Relaxed structures: Ta8Pd

The outermost plane of Ta on both faces of a (100) film of Ta8Pd was replaced by Ti, V or Nb. The film has 18 atoms in its cell. They relaxed, at the in-plane lattice that an earlier step gave it.

A (100) film of Ta8Pd, about 10 Å thick, relaxed in PBEsol:
18
Lattice="9.6333 0 0 0 3.3534 0 0 0 21.0591" pbc="T T F"
Ta 0 0 6.64
Ta 3.401 0 6.639
Ta 6.233 0 6.639
Ta 1.704 1.677 8.015
Ta 7.93 1.677 8.015
Pd 4.817 1.677 8.365
Ta 0 0 9.565
Ta 3.205 0 9.766
Ta 6.429 0 9.766
Ta 1.612 1.677 11.293
Ta 8.021 1.677 11.293
Ta 4.817 1.677 11.494
Pd 0 0 12.694
Ta 3.113 0 13.044
Ta 6.52 0 13.044
Ta 1.416 1.677 14.421
Ta 4.817 1.677 14.419
Ta 8.217 1.677 14.421

A (100) film of Ta8Pd, about 10 Å thick, relaxed in r2SCAN:
18
Lattice="9.6333 0 0 0 3.3534 0 0 0 21.0591" pbc="T T F"
Ta 0 0 6.594
Ta 3.42 0 6.565
Ta 6.213 0 6.565
Ta 1.714 1.677 7.965
Ta 7.919 1.677 7.965
Pd 4.817 1.677 8.354
Ta 0 0 9.532
Ta 3.208 0 9.756
Ta 6.426 0 9.756
Ta 1.609 1.677 11.303
Ta 8.024 1.677 11.303
Ta 4.817 1.677 11.527
Pd 0 0 12.705
Ta 3.102 0 13.094
Ta 6.531 0 13.094
Ta 1.396 1.677 14.494
Ta 4.817 1.677 14.465
Ta 8.237 1.677 14.494

A (100) film of Ta8Pd, about 10 Å thick, with Ti for the outermost Ta, spin-polarized, relaxed in PBEsol:
18
Lattice="9.6333 0 0 0 3.3534 0 0 0 20.782" pbc="T T F"
Ti 0 0 6.5
Ti 3.195 0 6.589
Ti 6.438 0 6.589
Ta 1.623 1.677 7.972
Pd 4.817 1.677 7.963
Ta 8.01 1.677 7.972
Ta 0 0 9.562
Ta 3.215 0 9.591
Ta 6.419 0 9.591
Ta 1.602 1.677 11.191
Ta 4.817 1.677 11.22
Ta 8.031 1.677 11.191
Pd 0 0 12.819
Ta 3.194 0 12.81
Ta 6.44 0 12.81
Ti 1.621 1.677 14.193
Ti 8.012 1.677 14.193
Ti 4.817 1.677 14.282

A (100) film of Ta8Pd, about 10 Å thick, with Ti for the outermost Ta, spin-polarized, relaxed in r2SCAN (doubtful):
18
Lattice="9.6333 0 0 0 3.3534 0 0 0 20.782" pbc="T T F"
Ti 0 0 6.424
Ti 3.195 0 6.522
Ti 6.439 0 6.522
Ta 1.613 1.677 7.942
Pd 4.817 1.677 7.929
Ta 8.02 1.677 7.942
Ta 0 0 9.548
Ta 3.215 0 9.579
Ta 6.419 0 9.579
Ta 1.602 1.677 11.203
Ta 4.817 1.677 11.234
Ta 8.031 1.677 11.203
Ta 3.203 0 12.84
Ta 6.43 0 12.84
Pd 0 0 12.853
Ti 1.622 1.677 14.26
Ti 8.011 1.677 14.26
Ti 4.817 1.677 14.358

A (100) film of Ta8Pd, about 10 Å thick, with V for the outermost Ta, spin-polarized, relaxed in PBEsol:
18
Lattice="9.6333 0 0 0 3.3534 0 0 0 20.782" pbc="T T F"
V 0 0 6.686
V 3.13 0 6.673
V 6.503 0 6.673
Ta 1.589 1.677 7.979
Pd 4.817 1.677 7.974
Ta 8.044 1.677 7.979
Ta 0 0 9.599
Ta 3.218 0 9.58
Ta 6.415 0 9.58
Ta 1.598 1.677 11.202
Ta 4.817 1.677 11.183
Ta 8.035 1.677 11.202
Pd 0 0 12.807
Ta 3.227 0 12.803
Ta 6.406 0 12.803
V 1.687 1.677 14.109
V 4.817 1.677 14.096
V 7.947 1.677 14.109

A (100) film of Ta8Pd, about 10 Å thick, with V for the outermost Ta, spin-polarized, relaxed in r2SCAN (doubtful):
18
Lattice="9.6333 0 0 0 3.3534 0 0 0 20.782" pbc="T T F"
V 0 0 6.496
V 3.13 0 6.576
V 6.504 0 6.576
Ta 1.535 1.677 7.969
Pd 4.817 1.677 7.951
Ta 8.098 1.677 7.969
Ta 0 0 9.641
Ta 3.208 0 9.551
Ta 6.425 0 9.551
Ta 4.817 1.677 11.141
Ta 1.608 1.677 11.231
Ta 8.025 1.677 11.231
Pd 0 0 12.831
Ta 3.281 0 12.813
Ta 6.352 0 12.813
V 1.687 1.677 14.206
V 7.946 1.677 14.206
V 4.817 1.677 14.286

A (100) film of Ta8Pd, about 10 Å thick, with Nb for the outermost Ta, relaxed in PBEsol:
18
Lattice="9.6333 0 0 0 3.3534 0 0 0 20.782" pbc="T T F"
Nb 0 0 6.488
Nb 3.528 0 6.48
Nb 6.105 0 6.48
Ta 1.702 1.677 7.87
Ta 7.931 1.677 7.87
Pd 4.817 1.677 8.279
Ta 0 0 9.432
Ta 3.2 0 9.635
Ta 6.433 0 9.635
Ta 1.617 1.677 11.146
Ta 8.016 1.677 11.146
Ta 4.817 1.677 11.35
Pd 0 0 12.503
Ta 3.114 0 12.912
Ta 6.519 0 12.912
Nb 1.289 1.677 14.302
Nb 4.817 1.677 14.294
Nb 8.345 1.677 14.302

A (100) film of Ta8Pd, about 10 Å thick, with Nb for the outermost Ta, relaxed in r2SCAN:
18
Lattice="9.6333 0 0 0 3.3534 0 0 0 20.782" pbc="T T F"
Nb 0 0 6.432
Nb 3.541 0 6.412
Nb 6.092 0 6.412
Ta 1.708 1.677 7.824
Ta 7.925 1.677 7.824
Pd 4.817 1.677 8.258
Ta 0 0 9.405
Ta 3.201 0 9.624
Ta 6.432 0 9.624
Ta 1.615 1.677 11.158
Ta 8.018 1.677 11.158
Ta 4.817 1.677 11.377
Pd 0 0 12.523
Ta 3.108 0 12.958
Ta 6.525 0 12.958
Nb 4.817 1.677 14.35
Nb 1.276 1.677 14.37
Nb 8.358 1.677 14.37
